Relaxed surfaces of Sc3Sb2Te (Immm)

Miller indices refer to the conventional cell with roughly a = 4.2 Å, b = 5.9 Å, c = 12.5 Å. A slab's termination, or an adsorbate's site, needn't be the most stable one. Unless it was free, the lattice is the bulk crystal's, which may come from another functional.

A (010) slab (6 Sb, 9 Sc and 3 Te atoms), relaxed in r2SCAN+rVV10:
18
Lattice="4.1443 0 0 0 12.4446 0 0 0 20.7541" pbc="T T F"
Sb 2.072 2.056 7.316
Te 2.072 6.222 7.291
Sb 2.072 10.388 7.316
Sc 0 0 7.562
Sc 0 4.05 7.604
Sc 0 8.395 7.604
Te 0 0 10.377
Sc 2.072 2.138 10.377
Sb 0 4.173 10.377
Sc 2.072 6.222 10.377
Sb 0 8.271 10.377
Sc 2.072 10.306 10.377
Sc 0 0 13.192
Sc 0 4.05 13.15
Sc 0 8.395 13.15
Sb 2.072 2.056 13.439
Sb 2.072 10.388 13.439
Te 2.072 6.222 13.463

A (010) slab with O added as an adsorbate (1 O, 12 Sb, 18 Sc and 6 Te atoms), relaxed in r2SCAN+rVV10 with the first 24 atoms held:
37
Lattice="8.2885 0 0 0 12.4446 0 0 0 20.7541" pbc="T T F"
Te 2.072 6.222 6.041
Te 6.216 6.222 6.041
Sb 2.072 2.056 6.066
Sb 6.216 2.056 6.066
Sb 2.072 10.388 6.066
Sb 6.216 10.388 6.066
Sc 0 0 6.312
Sc 4.144 0 6.312
Sc 0 4.05 6.354
Sc 4.144 4.05 6.354
Sc 0 8.395 6.354
Sc 4.144 8.395 6.354
Te 0 0 9.127
Te 4.144 0 9.127
Sc 2.072 2.138 9.127
Sc 6.216 2.138 9.127
Sb 0 4.173 9.127
Sb 4.144 4.173 9.127
Sc 2.072 6.222 9.127
Sc 6.216 6.222 9.127
Sb 0 8.271 9.127
Sb 4.144 8.271 9.127
Sc 2.072 10.306 9.127
Sc 6.216 10.306 9.127
Sb 2.072 1.614 11.92
Sc 4.184 8.432 11.896
Sc 8.249 8.432 11.896
Sc 4.294 12.402 11.938
Sc 8.139 12.402 11.938
Te 2.072 6.533 12.016
Sb 2.072 10.407 12.141
Sb 6.216 2.162 12.184
Sc 0.437 3.991 12.176
Sc 3.707 3.991 12.176
Te 6.216 6.18 12.156
Sb 6.216 10.346 12.256
O 2.072 3.93 13.22

A (010) slab with O added as an adsorbate (1 O, 12 Sb, 18 Sc and 6 Te atoms), relaxed in r2SCAN+rVV10 with the first 24 atoms held:
37
Lattice="8.2885 0 0 0 12.4446 0 0 0 20.7541" pbc="T T F"
Te 2.072 6.222 6.041
Te 6.216 6.222 6.041
Sb 2.072 2.056 6.066
Sb 6.216 2.056 6.066
Sb 2.072 10.388 6.066
Sb 6.216 10.388 6.066
Sc 0 0 6.312
Sc 4.144 0 6.312
Sc 0 4.05 6.354
Sc 4.144 4.05 6.354
Sc 0 8.395 6.354
Sc 4.144 8.395 6.354
Te 0 0 9.127
Te 4.144 0 9.127
Sc 2.072 2.138 9.127
Sc 6.216 2.138 9.127
Sb 0 4.173 9.127
Sb 4.144 4.173 9.127
Sc 2.072 6.222 9.127
Sc 6.216 6.222 9.127
Sb 0 8.271 9.127
Sb 4.144 8.271 9.127
Sc 2.072 10.306 9.127
Sc 6.216 10.306 9.127
Sc 4.265 4.046 11.916
Sc 8.168 4.046 11.916
Sc 4.266 8.392 11.915
Sc 8.167 8.392 11.915
Sb 2.072 2.272 11.985
Sb 2.072 10.167 11.985
Te 2.072 6.22 12.163
Sb 6.216 1.943 12.255
Te 6.216 6.219 12.271
Sb 6.216 10.493 12.254
Sc 0.507 12.442 12.859
Sc 3.637 12.442 12.859
O 2.072 12.442 13.963

A (010) slab with O added as an adsorbate (1 O, 12 Sb, 18 Sc and 6 Te atoms), relaxed in r2SCAN+rVV10 with the first 24 atoms held:
37
Lattice="8.2885 0 0 0 12.4446 0 0 0 20.7541" pbc="T T F"
Te 2.072 6.222 6.041
Te 6.216 6.222 6.041
Sb 2.072 2.056 6.066
Sb 6.216 2.056 6.066
Sb 2.072 10.388 6.066
Sb 6.216 10.388 6.066
Sc 0 0 6.312
Sc 4.144 0 6.312
Sc 0 4.05 6.354
Sc 4.144 4.05 6.354
Sc 0 8.395 6.354
Sc 4.144 8.395 6.354
Te 0 0 9.127
Te 4.144 0 9.127
Sc 2.072 2.138 9.127
Sc 6.216 2.138 9.127
Sb 0 4.173 9.127
Sb 4.144 4.173 9.127
Sc 2.072 6.222 9.127
Sc 6.216 6.222 9.127
Sb 0 8.271 9.127
Sb 4.144 8.271 9.127
Sc 2.072 10.306 9.127
Sc 6.216 10.306 9.127
Sc 0 4.017 11.932
Sc 0 8.408 11.916
Sc 4.145 8.363 11.919
Sc 4.145 0.025 11.959
Sc 0 12.42 11.964
Sb 2.034 2.01 12.111
Sb 6.255 2.01 12.111
Te 2.01 6.278 12.132
Te 6.28 6.278 12.131
Sb 2.092 10.384 12.162
Sb 6.198 10.384 12.162
Sc 4.146 4.132 12.65
O 4.154 4.307 14.332

A (010) slab (12 Sb, 18 Sc and 6 Te atoms), relaxed in r2SCAN+rVV10 with the first 24 atoms held:
36
Lattice="8.2885 0 0 0 12.4446 0 0 0 20.7541" pbc="T T F"
Te 2.072 6.222 6.041
Te 6.216 6.222 6.041
Sb 2.072 2.056 6.066
Sb 6.216 2.056 6.066
Sb 2.072 10.388 6.066
Sb 6.216 10.388 6.066
Sc 0 0 6.312
Sc 4.144 0 6.312
Sc 0 4.05 6.354
Sc 4.144 4.05 6.354
Sc 0 8.395 6.354
Sc 4.144 8.395 6.354
Te 0 0 9.127
Te 4.144 0 9.127
Sc 2.072 2.138 9.127
Sc 6.216 2.138 9.127
Sb 0 4.173 9.127
Sb 4.144 4.173 9.127
Sc 2.072 6.222 9.127
Sc 6.216 6.222 9.127
Sb 0 8.271 9.127
Sb 4.144 8.271 9.127
Sc 2.072 10.306 9.127
Sc 6.216 10.306 9.127
Sc 4.145 4.044 11.9
Sc 8.288 4.044 11.9
Sc -0.001 8.391 11.9
Sc 4.145 8.391 11.9
Sc 0.001 12.44 11.94
Sc 4.144 12.44 11.94
Sb 2.072 2.053 12.188
Sb 6.216 2.051 12.19
Te 2.072 6.215 12.217
Te 6.216 6.22 12.217
Sb 2.072 10.383 12.189
Sb 6.216 10.384 12.188
